Relaxed surfaces of NiInO3 (Pnma)

Miller indices refer to the conventional cell with roughly a = 5.4 Å, b = 7.7 Å, c = 5.1 Å. A slab's termination, or an adsorbate's site, needn't be the most stable one. Unless it was free, the lattice is the bulk crystal's, which may come from another functional.

A (111) slab (16 In, 16 Ni and 48 O atoms, net moment 18 μB), relaxed in r2SCAN with the first 30 atoms held:
80
Lattice="7.3406 0 0 3.5158 8.32 0 0 0 27.8932" pbc="T T F"
O 3.592 3.136 11.641
O 4.278 0.5 11.684
Ni 3.825 5.088 11.903
Ni 7.495 5.088 11.903
O 7.197 1.355 12.122
O 4.057 7.039 12.165
In 5.57 2.744 12.44
O 9.338 5.353 12.452
In 1.742 2.671 12.588
O 6.881 6.65 12.958
O 7.197 3.845 13.344
O 2.136 0.716 13.423
Ni 0.309 0.119 13.549
Ni 3.979 0.119 13.549
O 9.338 7.843 13.674
O 4.278 4.714 13.753
O 4.593 1.909 14.14
In 9.732 5.888 14.509
O 2.136 3.206 14.646
In 5.904 5.815 14.657
O 7.417 1.52 14.932
O 4.278 7.204 14.976
Ni 3.979 3.471 15.195
Ni 7.649 3.471 15.195
O 7.197 8.059 15.414
O 7.882 5.422 15.457
In 2.054 1.127 15.732
O 5.822 3.737 15.744
In 5.567 1.055 15.88
O 3.365 5.033 16.249
O 3.797 7.985 7.263
O 9.205 6.11 8.04
In 6.017 0.821 8.074
O 4.072 0.089 8.171
In 1.994 0.719 8.162
O 7.042 4.775 8.285
O 7.745 2.131 8.419
Ni 7.418 6.552 8.508
O 3.185 2.658 8.618
Ni 3.593 6.683 8.598
In 9.008 4.116 8.964
O 5.529 6.905 8.998
In 5.35 4.298 9.338
O 3.503 5.245 9.8
O 10.356 8.185 9.786
O 5.53 2.252 9.851
Ni 3.753 1.747 10.226
Ni 7.491 1.699 10.282
O 2.032 1.036 10.385
O 7.744 6.365 10.476
O 8.105 3.505 10.82
In 5.906 7.427 11.186
O 5.679 4.769 11.382
In 9.371 7.406 11.451
O 3.724 2.198 16.556
O 9.475 7.456 16.737
Ni 3.984 6.844 16.829
Ni 7.645 6.856 16.843
O 5.815 6.246 16.957
O 8.121 3.076 17.06
O 1.097 0.35 17.438
In 6.244 4.268 17.814
O 5.958 1.566 18.04
In 2.363 4.22 17.976
O 8.08 5.622 18.163
O 3.897 0.011 18.453
Ni 4.067 1.89 18.454
Ni 7.868 1.879 18.528
O 3.698 6.44 18.649
O 4.375 3.733 18.663
O 2.325 2.196 19.01
In 9.482 7.863 19.091
In 5.523 7.726 19.214
O 7.237 3.467 19.523
O 0.355 0.601 19.881
Ni 4.153 5.116 19.997
O 5.97 5.819 20.037
Ni 7.842 5.211 20.051
O 2.326 4.709 20.231
O 8.588 6.725 20.658

A (021) slab (16 In, 16 Ni and 48 O atoms, net moment 20 μB), relaxed in r2SCAN:
80
Lattice="5.2986 0 0 0 12.6099 0 0 0 25.916" pbc="T T F"
O 2.737 2.469 6.54
O 1.616 11.757 7.144
O 4.098 11.551 7.334
In 2.946 0.712 7.561
Ni 2.628 3.823 7.637
O 1.264 9.27 7.799
Ni 2.73 10.453 7.78
In 2.397 7.435 7.924
O 3.209 5.553 7.972
O 0.383 6.901 8.135
O 3.825 8.92 8.109
O 1.119 3.661 8.755
In 0.301 11.664 8.806
O 3.864 3.294 9.049
Ni 0.091 8.496 9.087
In 4.981 5.26 9.234
O 1.523 1.05 9.256
Ni 0.041 2.183 9.268
O 4.256 0.69 9.416
O 2.36 11.17 9.605
O 1.654 8.031 10.135
O 5.081 10.065 10.128
O 4.307 7.541 10.379
Ni 2.664 0.153 10.598
In 2.382 3.389 10.651
Ni 2.697 6.49 10.829
In 3.067 9.577 10.789
O 1.114 5.359 10.913
O 3.76 4.95 11.131
O 0.35 2.805 11.176
O 2.989 1.693 11.727
O 1.108 12.27 11.74
O 3.76 11.776 11.894
In 0.375 7.666 12.053
Ni 0.043 4.409 12.193
Ni 0.062 10.731 12.164
In 5.001 1.149 12.356
O 1.625 9.612 12.409
O 2.387 7.112 12.684
O 4.297 9.189 12.654
O 5.036 5.993 13.232
O 1.648 3.916 13.262
O 4.274 3.492 13.507
In 2.352 11.956 13.56
Ni 2.692 8.696 13.723
Ni 2.711 2.373 13.752
In 3.025 5.439 13.863
O 1.11 1.328 14.022
O 3.757 0.835 14.176
O 0.339 11.412 14.189
O 2.999 10.299 14.74
O 1.111 8.155 14.785
O 3.764 7.745 15.003
In 0.418 3.528 15.127
Ni 0.047 6.614 15.087
Ni 0.015 0.342 15.318
In 5.031 9.716 15.266
O 1.657 5.563 15.537
O 2.432 3.039 15.788
O 4.304 5.074 15.781
O 5.01 1.935 16.312
O 1.607 12.415 16.5
Ni 2.691 10.922 16.648
In 2.332 7.844 16.682
O 4.172 12.055 16.66
Ni 2.74 4.609 16.829
O 1.214 9.811 16.867
In 2.951 1.44 17.11
O 3.769 9.444 17.161
O 1.176 4.185 17.807
O 3.032 6.203 17.781
O 0.559 7.551 17.944
In 5.046 5.67 17.992
Ni 0.08 2.652 18.136
O 3.913 3.835 18.117
Ni 5.277 9.282 18.279
In 0.296 12.393 18.355
O 1.448 1.553 18.582
O 4.266 1.347 18.772
O 0.088 10.636 19.376

A (001) slab (12 In, 12 Ni and 36 O atoms, net moment 12 μB), relaxed in r2SCAN:
60
Lattice="5.2986 0 0 0 7.4683 0 0 0 29.049" pbc="T T F"
O 4.415 0.182 7.332
O 4.415 3.552 7.332
O 2.929 5.601 7.679
In 0.106 1.867 8.08
In 5.036 5.601 8.087
Ni 2.759 3.789 8.208
Ni 2.759 7.413 8.208
O 2.277 1.867 8.483
O 1.099 4.231 9.13
O 1.099 6.972 9.13
O 3.654 4.103 9.896
O 3.654 7.099 9.896
O 5 1.867 10.15
In 2.291 5.601 10.596
In 2.919 1.867 10.714
Ni 5.289 3.74 10.731
Ni 5.289 7.463 10.731
O 0.257 5.601 11.326
O 1.566 0.499 11.7
O 1.566 3.235 11.7
O 4.249 0.458 12.294
O 4.249 3.276 12.294
O 2.889 5.601 12.654
Ni 2.638 0.003 13.249
In 0.325 1.867 13.15
Ni 2.638 3.731 13.249
In 4.937 5.601 13.37
O 2.377 1.867 13.854
O 1.045 4.211 14.257
O 1.045 6.992 14.257
O 3.694 4.211 14.792
O 3.694 6.992 14.792
O 5.026 1.867 15.195
In 2.288 5.601 15.679
Ni 5.288 0.003 15.8
Ni 5.288 3.731 15.8
In 2.975 1.867 15.899
O 0.239 5.601 16.395
O 1.6 0.458 16.755
O 1.6 3.276 16.755
O 4.215 0.499 17.349
O 4.215 3.235 17.349
O 2.906 5.601 17.723
In 0.269 1.867 18.335
Ni 2.639 3.74 18.318
Ni 2.639 7.463 18.318
In 4.94 5.601 18.453
O 2.351 1.867 18.899
O 1.004 4.103 19.153
O 1.004 7.099 19.153
O 3.749 4.231 19.919
O 3.749 6.972 19.919
O 4.926 1.867 20.566
Ni 0.109 3.789 20.841
Ni 0.109 7.413 20.841
In 2.755 1.867 20.969
In 2.386 5.601 20.962
O 0.28 5.601 21.37
O 1.765 0.182 21.716
O 1.765 3.552 21.716

A (210) slab (20 In, 20 Ni and 60 O atoms, net moment 20 μB), relaxed in r2SCAN:
100
Lattice="5.0802 0 0 0 15.8486 0 0 0 26.8243" pbc="T T F"
O 3.173 5.759 7.443
O 0.879 4.457 7.506
O 1.648 12.052 7.478
O 4.534 13.752 7.467
Ni 4.941 15.548 7.477
O 3.976 1.169 7.907
In 5.075 6.308 8.106
O 3.973 8.947 8.095
In 2.547 13.797 8.264
Ni 2.453 4.524 8.466
Ni 0.093 12.235 8.454
In 2.531 10.332 8.593
O 1.399 15.641 8.557
In 5.044 2.815 8.662
O 1.235 8.062 8.735
O 1.976 2.744 9.214
O 0.575 10.607 9.344
Ni 2.736 0.895 9.502
O 3.585 12.177 9.479
O 3.967 4.384 9.611
Ni 4.924 8.865 9.643
O 1.451 5.441 9.868
O 1.027 13.252 9.893
O 4.325 7.101 10.004
O 3.347 14.899 10
O 4.14 1.763 10.473
In 2.287 7.293 10.511
O 3.456 9.684 10.512
In 0.275 15.134 10.586
Ni 5.014 5.343 10.961
Ni 2.6 13.2 10.977
In 2.642 3.386 11.193
O 1.536 0.959 11.266
O 0.906 8.882 11.29
In 4.966 11.347 11.256
O 0.608 3.571 11.793
O 1.929 11.528 11.834
Ni 0.007 1.769 12.143
O 3.525 5.14 12.137
O 4.085 13.092 12.134
Ni 2.514 9.696 12.173
O 0.954 6.265 12.284
O 1.547 14.209 12.29
O 3.095 7.852 12.491
O 4.482 15.812 12.502
O 3.532 2.533 12.98
O 4.075 10.48 13.019
In 2.442 0.164 13.093
In 0.057 8.044 13.071
Ni 2.53 6.157 13.393
Ni 5.07 14.121 13.431
In 4.982 4.265 13.731
O 0.992 1.896 13.844
O 1.535 9.798 13.806
In 2.598 12.233 13.753
O 1.942 4.465 14.322
O 0.554 12.425 14.333
O 4.087 6.068 14.534
O 3.495 14.013 14.541
Ni 2.547 2.66 14.682
O 1.545 7.186 14.69
Ni 5.054 10.582 14.651
O 0.985 15.137 14.687
O 3.148 0.857 15.031
O 4.469 8.749 14.99
O 3.446 11.395 15.534
In 0.102 1.043 15.632
O 4.076 3.47 15.558
In 2.426 8.93 15.568
Ni 0.06 7.077 15.847
Ni 2.474 14.934 15.863
In 2.815 5.143 16.238
O 0.916 10.594 16.312
In 4.827 12.985 16.314
O 1.6 2.665 16.351
O 0.807 5.378 16.825
O 1.785 13.176 16.82
O 3.567 7.025 16.932
O 3.991 14.836 16.956
O 1.426 0.045 17.213
Ni 2.383 11.412 17.181
Ni 0.196 3.534 17.322
O 1.045 8.1 17.345
O 3.115 9.671 17.48
O 4.516 1.685 17.61
O 3.775 12.215 18.089
In 2.504 1.614 18.163
In 5.071 9.945 18.231
O 3.939 4.637 18.268
Ni 2.633 8.042 18.37
Ni 4.993 15.753 18.359
In 0.007 6.48 18.561
O 1.433 11.33 18.73
In 2.535 13.97 18.719
O 1.436 3.259 18.918
Ni 2.401 4.73 19.347
O 4.188 8.225 19.346
O 3.419 15.821 19.318
O 1.994 6.526 19.357
O 0.633 14.518 19.382

A (100) slab (8 In, 8 Ni and 24 O atoms, net moment 8 μB), relaxed in r2SCAN:
40
Lattice="5.0802 0 0 0 7.4683 0 0 0 24.4061" pbc="T T F"
O 1.7 3.895 7.36
O 1.7 7.307 7.36
O 4.589 5.601 7.926
In 2.434 1.867 8.074
Ni 0.085 3.807 8.273
Ni 0.085 7.396 8.273
O 0.386 1.867 8.377
In 2.512 5.601 8.364
O 3.559 0.452 9.268
O 3.559 3.282 9.268
O 0.969 4.169 9.939
O 0.969 7.033 9.939
In 4.925 1.867 10.509
O 3.12 5.601 10.55
Ni 2.524 3.762 10.872
Ni 2.524 7.441 10.872
O 1.906 1.867 11.086
In 0.068 5.601 11.253
O 4.054 0.474 11.913
O 4.054 3.26 11.913
O 1.514 4.208 12.493
O 1.514 6.994 12.493
In 2.608 1.867 13.154
O 4.446 5.601 13.32
Ni 5.064 0.028 13.534
Ni 5.064 3.706 13.534
O 0.58 1.867 13.856
In 2.385 5.601 13.897
O 3.509 0.435 14.467
O 3.509 3.299 14.467
O 1.019 4.186 15.138
O 1.019 7.016 15.138
In 5.052 1.867 16.043
O 2.926 5.601 16.029
Ni 2.625 0.073 16.133
Ni 2.625 3.662 16.133
In 4.974 5.601 16.332
O 2.049 1.867 16.481
O 4.24 0.161 17.046
O 4.24 3.573 17.046

A (211) slab (20 In, 20 Ni and 60 O atoms, net moment 22 μB), relaxed in r2SCAN with the first 40 atoms held:
100
Lattice="9.0324 0 0 3.3178 9.9324 0 0 0 26.3809" pbc="T T F"
In 1.838 4.906 11.076
O 7.666 7.472 11.216
O 1.192 2.877 11.451
O 5.946 5.373 11.46
O 3.15 7.188 11.665
In 3.497 9.509 11.652
O 4.287 0.124 11.907
O 5.708 2.594 11.9
Ni 6.175 0.726 11.974
O 8.063 1.328 12.041
Ni 7.834 5.692 11.974
O 9.96 8.791 12.048
In 3.139 1.876 12.297
O 3.486 4.197 12.283
O 9.722 6.012 12.488
O 5.443 8.508 12.498
O 8.002 3.913 12.732
In 4.797 6.479 12.873
Ni 9.263 2.503 13.095
Ni 10.922 7.469 13.095
In 8.013 8.459 13.316
O 1.491 1.092 13.457
O 7.367 6.43 13.691
O 3.089 8.926 13.701
O 6.007 0.809 13.906
In 6.354 3.129 13.893
O 1.43 3.677 14.148
O 2.851 6.147 14.141
Ni 3.318 4.279 14.215
Ni 4.977 9.245 14.215
O 3.785 2.411 14.289
O 5.205 4.881 14.282
In 9.314 5.429 14.537
O 9.661 7.749 14.524
O 8.301 2.128 14.738
O 6.864 9.565 14.729
O 5.144 7.466 14.973
In 7.655 0.099 15.114
Ni 4.746 1.089 15.335
Ni 6.405 6.055 15.335
O 0.121 0.199 7.232
In 9.34 2.398 7.339
O 4.781 2.605 7.335
O 7.219 1.783 7.361
O 8.168 4.206 7.442
O 5.48 5.092 7.486
Ni 6.422 3.438 7.574
In 3.629 4.195 7.999
O 2.325 1.478 8.115
O 1.57 4.004 8.226
Ni 7.815 0.418 8.515
Ni 9.268 5.343 8.495
O 8.154 6.753 8.468
In 4.943 9.41 8.495
In 4.518 1.176 8.8
O 7.142 9.176 9.142
In 6.408 5.921 9.265
O 8.939 1.857 9.377
O 6.126 3.661 9.526
O 10.482 6.515 9.504
O 5.085 7.566 9.522
O 6.298 0.367 9.64
O 11.892 8.954 9.56
Ni 3.263 7.072 9.699
Ni 1.728 2.128 9.789
O 3.673 5.194 9.857
In 9.171 8.163 9.912
O 3.571 2.499 10.2
O 8.581 4.874 10.323
O 1.846 0.301 10.571
In 7.728 2.968 10.709
Ni 4.781 3.928 10.896
Ni 6.398 8.853 10.879
In 1.891 2.205 15.68
O 7.678 4.643 15.737
O 1.283 0.142 15.925
O 5.987 2.458 15.859
In 3.383 6.652 16.133
O 3.043 4.167 16.344
O 10.184 6.113 16.365
Ni 7.818 2.833 16.506
Ni 9.472 7.867 16.458
O 11.342 8.455 16.548
O 8.812 9.592 16.509
O 7.684 7.233 16.664
O 3.624 1.443 16.799
In 6.605 9.119 16.838
O 5.367 5.735 16.892
O 9.641 3.25 17.032
O 7.97 1.064 17.074
In 4.885 3.603 17.191
Ni 3.537 9.712 17.411
Ni 1.631 4.764 17.58
O 6.851 3.492 18.024
O 4.917 8.574 18.031
In 7.616 5.473 18.056
O 3.122 6.059 18.236
Ni 4.804 6.724 18.528
O 9.527 5.306 18.785
O 6.247 6.305 19.399

A (031) slab (20 In, 20 Ni and 60 O atoms, net moment 20 μB), relaxed in r2SCAN:
100
Lattice="5.2986 0 0 0 16.972 0 0 0 25.5173" pbc="T T F"
Ni 2.406 16.006 7.39
O 0.694 15.589 7.72
In 2.266 2.566 8.04
O 2.439 10.439 8.035
O 0.248 1.953 8.084
O 1.633 6.99 8.053
In 0.419 11.002 8.091
O 2.973 0.646 8.196
O 1.161 4.39 8.221
O 4.037 6.666 8.204
O 1.4 12.94 8.174
Ni 2.675 5.553 8.434
Ni 5.18 13.99 8.351
O 3.653 15.088 8.403
O 3.724 3.95 8.52
O 4.23 12.408 8.456
In 2.977 8.51 8.745
O 5.037 9.177 8.743
In 4.942 0.083 8.874
Ni 0.01 3.351 9.345
Ni 2.683 11.796 9.351
In 0.271 6.588 9.613
In 2.366 14.924 10.092
O 1.578 2.671 10.259
O 2.318 5.856 10.322
O 1.106 11.114 10.296
O 0.299 14.33 10.304
O 4.266 2.205 10.485
O 1.633 8.403 10.526
O 3.775 10.631 10.536
O 1.118 16.799 10.457
Ni 2.687 1.013 10.559
O 5.044 4.714 10.644
Ni 5.279 9.471 10.59
O 3.791 16.4 10.749
O 4.24 7.848 10.809
O 2.952 13.064 10.767
In 3.039 4.053 11.163
In 4.977 12.474 11.199
Ni 2.643 7.22 11.608
Ni 0.038 15.706 11.627
In 0.372 1.949 12.114
In 2.34 10.422 12.141
O 2.404 1.282 12.549
O 1.126 6.568 12.53
O 0.302 9.757 12.485
O 1.64 15.029 12.48
Ni 0.049 4.967 12.668
O 3.697 6.046 12.676
O 4.287 14.557 12.743
O 1.638 3.788 12.775
O 1.048 12.299 12.841
Ni 2.698 13.378 12.849
O 5.054 0.091 12.968
O 4.29 3.316 13.037
O 2.952 8.588 13.032
O 3.775 11.777 12.988
In 4.989 7.923 13.376
In 3.021 16.396 13.404
Ni 2.687 2.639 13.89
Ni 5.292 11.125 13.909
In 2.328 5.871 14.319
In 0.39 14.292 14.354
O 1.591 10.497 14.708
O 1.142 1.945 14.768
O 0.302 5.281 14.751
Ni 2.63 8.874 14.927
O 2.395 13.631 14.873
Ni 0.038 0.36 14.958
O 1.126 7.714 14.981
O 4.283 9.942 14.992
O 1.616 16.14 15.032
O 3.767 1.546 15.061
O 2.948 4.015 15.214
O 3.755 7.231 15.221
O 4.967 12.489 15.196
O 4.227 15.674 15.259
In 5.016 3.421 15.425
In 2.92 11.757 15.905
Ni 0.034 6.549 16.167
Ni 2.659 14.994 16.172
In 2.293 1.29 16.643
O 2.387 9.168 16.775
In 0.328 9.835 16.773
O 1.075 14.395 16.997
O 1.004 3.257 17.114
O 1.581 5.937 17.061
Ni 0.026 12.792 17.083
Ni 2.531 4.355 17.166
O 0.324 0.727 17.322
O 4.049 5.405 17.343
O 1.388 11.679 17.314
O 3.81 13.955 17.297
In 3.068 7.343 17.426
O 2.897 16.392 17.433
O 5.089 7.906 17.482
O 4.282 11.355 17.464
In 4.915 15.779 17.477
O 3.344 2.756 17.798
Ni 5.055 2.339 18.127

A (010) slab (8 In, 8 Ni and 24 O atoms, net moment 8 μB), relaxed in r2SCAN with the first 14 atoms held:
40
Lattice="5.0802 0 0 0 5.2986 0 0 0 27.8898" pbc="T T F"
Ni 0 0 11.384
Ni 2.54 2.649 11.384
O 3.544 1.059 11.865
O 4.076 3.708 11.865
O 0.611 0.264 13.252
In 4.966 2.309 13.252
O 1.929 2.914 13.252
In 2.654 4.958 13.252
O 3.544 1.059 14.638
O 4.076 3.708 14.638
Ni 0 0 15.119
Ni 2.54 2.649 15.119
O 1.004 1.59 15.599
O 1.536 4.24 15.599
O 3.466 0.964 7.426
O 4.154 3.613 7.426
Ni 2.638 2.644 7.724
Ni 4.982 5.293 7.724
O 1.05 1.469 8.118
O 1.49 4.119 8.118
In 2.427 0.272 9.383
In 0.113 2.922 9.383
O 3.131 2.36 9.631
O 4.49 5.009 9.631
O 0.962 1.635 10.934
O 1.578 4.284 10.934
In 2.443 0.374 16.91
In 0.097 3.023 16.91
O 3.151 2.396 17.011
O 4.469 5.046 17.011
O 0.922 1.774 18.45
O 1.618 4.424 18.45
Ni 5.05 0.105 18.902
Ni 2.571 2.754 18.902
O 3.534 1.202 19.512
O 4.086 3.851 19.512
In 0.115 2.389 20.481
In 2.425 5.038 20.481
O 0.522 0.402 20.901
O 2.018 3.051 20.901

A (011) slab (12 In, 12 Ni and 36 O atoms, net moment 16 μB), relaxed in r2SCAN:
60
Lattice="5.2986 0 0 0 9.0324 0 0 0 28.0307" pbc="T T F"
O 5.143 4.119 7.214
O 4.479 7.349 7.394
Ni 5.243 5.789 7.763
In 5.023 2.812 8.75
O 1.125 1.273 8.86
O 1.547 6.036 8.851
In 3.072 7.686 8.855
O 3.868 0.9 9.14
O 4.135 5.674 9.332
Ni 2.628 4.758 9.847
Ni 0.084 0.195 9.897
O 1.116 3.72 10.261
O 1.661 8.279 10.354
O 3.723 3.352 10.47
In 2.398 1.679 10.567
In 0.352 6.264 10.76
O 4.347 7.935 10.757
O 0.354 1.446 11.426
O 2.375 5.948 11.461
Ni 0.037 3.27 11.824
Ni 2.682 7.796 11.909
O 2.951 0.61 12.361
O 5.031 5.08 12.381
O 1.64 3.186 13.042
In 4.972 0.292 13.084
O 1.05 7.674 13.078
In 3.019 4.827 13.156
O 4.253 2.801 13.371
O 3.72 7.302 13.453
Ni 2.669 1.888 13.969
Ni 0.02 6.407 14.062
O 1.071 0.992 14.578
O 1.604 5.494 14.66
In 0.37 3.468 14.874
In 2.323 8.003 14.947
O 3.699 0.62 14.953
O 4.289 5.108 14.988
O 2.382 3.215 15.65
O 0.302 7.684 15.67
Ni 0.033 0.499 16.122
Ni 2.686 5.024 16.207
O 5.024 2.347 16.569
O 3.003 6.849 16.605
O 1.697 0.36 17.273
In 3.001 2.03 17.271
In 5.047 6.616 17.464
O 1.074 4.943 17.561
O 4.31 0.016 17.676
O 3.765 4.574 17.77
Ni 2.734 8.099 18.134
Ni 5.278 3.537 18.184
O 1.486 2.62 18.699
O 1.219 7.395 18.89
In 0.423 0.609 19.176
O 4.197 2.259 19.18
O 3.774 7.021 19.171
In 2.374 5.482 19.281
Ni 2.593 2.505 20.268
O 1.83 0.946 20.637
O 2.494 4.175 20.817

A (112) slab (20 In, 20 Ni and 60 O atoms, net moment 24 μB), relaxed in r2SCAN with the first 35 atoms held:
100
Lattice="9.157 0 0 -3.025 10.0254 0 0 0 24.8519" pbc="T T F"
O 6.62 2.272 10.476
In 4.392 8.933 10.54
Ni 3.046 3.286 11.045
O 1.005 6.432 10.977
Ni 1.533 8.298 11.045
O 5.087 0.14 11.112
In -1.326 7.664 11.55
O -0.528 4.3 11.614
In -0.207 2.173 11.831
O 3.267 5.048 11.79
O -1.734 9.955 11.852
O 3.209 7.863 12.01
O 7.767 0.368 12.051
Ni 6.091 1.423 12.14
Ni 4.579 6.436 12.14
O 4.415 2.478 12.228
O 5.948 5.009 12.269
In 3.232 0.673 12.448
O 1.734 2.916 12.427
O 5.89 7.823 12.489
In 1.326 5.207 12.729
O 0.528 8.572 12.666
O 7.096 2.706 13.167
Ni 7.624 4.573 13.234
Ni 6.112 9.586 13.234
O -1.005 6.44 13.302
In 4.765 3.939 13.739
O 5.563 0.574 13.803
O 0.201 1.323 13.98
O 4.357 6.23 14.042
In 2.859 8.473 14.021
O 0.143 4.137 14.2
O 1.676 6.668 14.24
Ni 1.513 2.71 14.329
Ni 0 7.723 14.329
O -0.368 1.791 7.319
O -1.772 7.436 7.323
In -1.287 5.384 7.506
O 4.765 8.02 7.545
O 3.39 2.466 7.621
O 3.389 5.113 7.557
In 5.956 9.727 7.634
O 1.508 9.573 7.654
O 5.911 2.508 7.945
Ni 4.569 3.852 7.854
Ni 3.138 8.795 7.856
O 5.891 5.19 8.101
In 0.013 8.224 8.112
O 1.801 0.173 8.157
O 0.551 6.09 8.241
In 1.449 2.459 8.334
O 7.061 0.201 8.798
Ni 7.612 2.039 8.844
Ni 6.051 7.048 8.776
O -0.93 3.846 8.901
In 4.637 1.2 9.055
O 2.559 7.949 9.432
In 2.906 5.829 9.565
O 6.348 8.774 9.687
O 0.152 1.525 9.846
O 4.304 3.848 9.781
O 1.655 4.081 9.795
Ni 0.036 5.158 9.946
Ni 1.495 0.119 10.005
O -1.647 6.177 10.002
O -0.146 8.754 10.136
O 4.798 6.681 10.218
O 2.838 1.494 10.283
In 6.307 4.376 10.281
O 2.855 1.292 14.504
O -1.616 8.759 14.467
O 4.85 9.166 14.541
In 6.286 6.974 14.568
O 2.842 4.102 14.706
O 6.58 4.854 14.78
In 7.377 1.483 14.875
O 0.945 9.023 15.383
Ni 4.62 0.86 15.465
O 5.232 2.712 15.521
Ni 3.122 5.876 15.536
O -0.526 6.768 15.843
In -0.013 4.69 16.24
O 3.262 7.739 16.18
In -1.029 9.965 16.19
O 6.501 0.347 16.437
O 7.771 3.003 16.395
O 1.213 2.765 16.451
Ni 6.196 4.053 16.529
Ni 4.69 8.96 16.482
O 5.881 7.531 16.584
In 3.285 3.182 16.682
O 4.531 4.846 16.824
O 0.02 0.081 16.988
O 3.576 1.125 17.023
O 1.788 5.594 16.954
In 1.279 7.646 16.998
Ni -0.253 1.835 17.27
Ni -1.728 7.06 17.357
O 7.365 5.212 17.525
O -0.503 8.358 17.863

A (131) slab (20 In, 20 Ni and 60 O atoms, net moment 20 μB), relaxed in r2SCAN with the first 41 atoms held:
100
Lattice="7.3406 0 0 3.207 13.2966 0 0 0 25.6452" pbc="T T F"
O 7.108 6.824 10.732
Ni 3.825 3.258 10.897
Ni 7.495 3.258 10.897
O 5.652 3.839 11.083
O 3.748 12.989 11.061
In 1.745 6.087 11.233
In 5.258 5.951 11.325
O 9.168 8.431 11.318
O 3.969 10.183 11.289
O 4.278 1.478 11.524
O 6.572 12.258 11.556
Ni 3.67 8.389 11.926
Ni 7.341 8.389 11.926
O 7.197 2.004 12.328
O 8.109 4.521 12.296
O 5.513 8.348 12.535
In 9.423 10.828 12.527
O 3.372 6.596 12.563
In 5.595 10.692 12.62
O 3.592 3.79 12.792
O 9.029 12.94 12.77
Ni 0.309 0.224 12.956
Ni 3.979 0.224 12.956
O 2.136 0.805 13.143
O 7.573 9.955 13.12
In 5.57 3.053 13.292
O 7.793 7.149 13.349
In 1.742 2.917 13.385
O 5.652 5.397 13.378
O 3.056 9.224 13.616
O 3.969 11.741 13.584
Ni 3.825 5.356 13.986
Ni 7.495 5.356 13.986
O 4.593 1.487 14.356
O 6.888 12.267 14.388
O 7.197 3.562 14.623
O 1.997 5.314 14.594
In 5.907 7.794 14.587
In 2.079 7.658 14.68
O 5.513 9.906 14.829
O 7.417 0.756 14.852
O 7.683 2.856 7.232
O 5.638 1.431 7.402
O 3.192 4.971 7.534
Ni 3.983 1.151 8.007
Ni 7.466 1.16 7.977
O 2.034 1.208 8.343
In 5.938 3.581 8.276
O 7.012 8.11 8.264
In 2.017 3.494 8.376
O 5.55 5.655 8.501
O 10.236 12.786 8.642
O 3.264 9.881 8.7
Ni 3.67 6.119 8.788
Ni 7.297 6.349 8.858
O 4.058 2.767 9.013
O 1.861 6.794 9.052
In 5.273 9.085 9.15
In 8.832 8.907 9.249
O 5.381 11.278 9.209
O 7.353 13.147 9.314
O 7.771 4.565 9.411
O 6.872 2.046 9.627
Ni 3.543 11.414 9.809
Ni 7.123 11.4 9.934
O 4.301 7.479 10.104
In 2.347 0.593 10.422
O 3.421 5.003 10.362
O 9.02 11.319 10.435
In 5.889 0.355 10.485
O 6.95 9.626 10.455
O 1.999 2.691 10.715
Ni 7.389 10.527 14.995
O 4.055 6.953 15.148
Ni 3.695 10.521 15.064
In 2.105 0.002 15.438
O 9.264 11.124 15.376
O 4.191 4.083 15.471
In 8.74 13.186 15.472
O 2.124 2.308 15.568
O 7.844 8.747 15.633
O 6.862 6.22 15.773
Ni 4.027 2.282 15.995
Ni 7.587 2.401 16.071
O 4.335 11.719 16.463
O 3.863 0.591 16.63
O 5.79 2.411 16.705
In 2.353 4.793 16.651
In 5.868 4.618 16.75
O 3.472 9.198 16.78
O 1.983 6.901 16.88
O 7.22 11.09 16.893
Ni 3.873 7.33 17.113
O 7.896 3.869 17.234
Ni 7.484 7.46 17.158
In 5.466 10.063 17.171
O 5.649 7.981 17.342
In 8.912 9.913 17.282
O 4.162 5.568 17.673
O 7.914 8.605 18.478
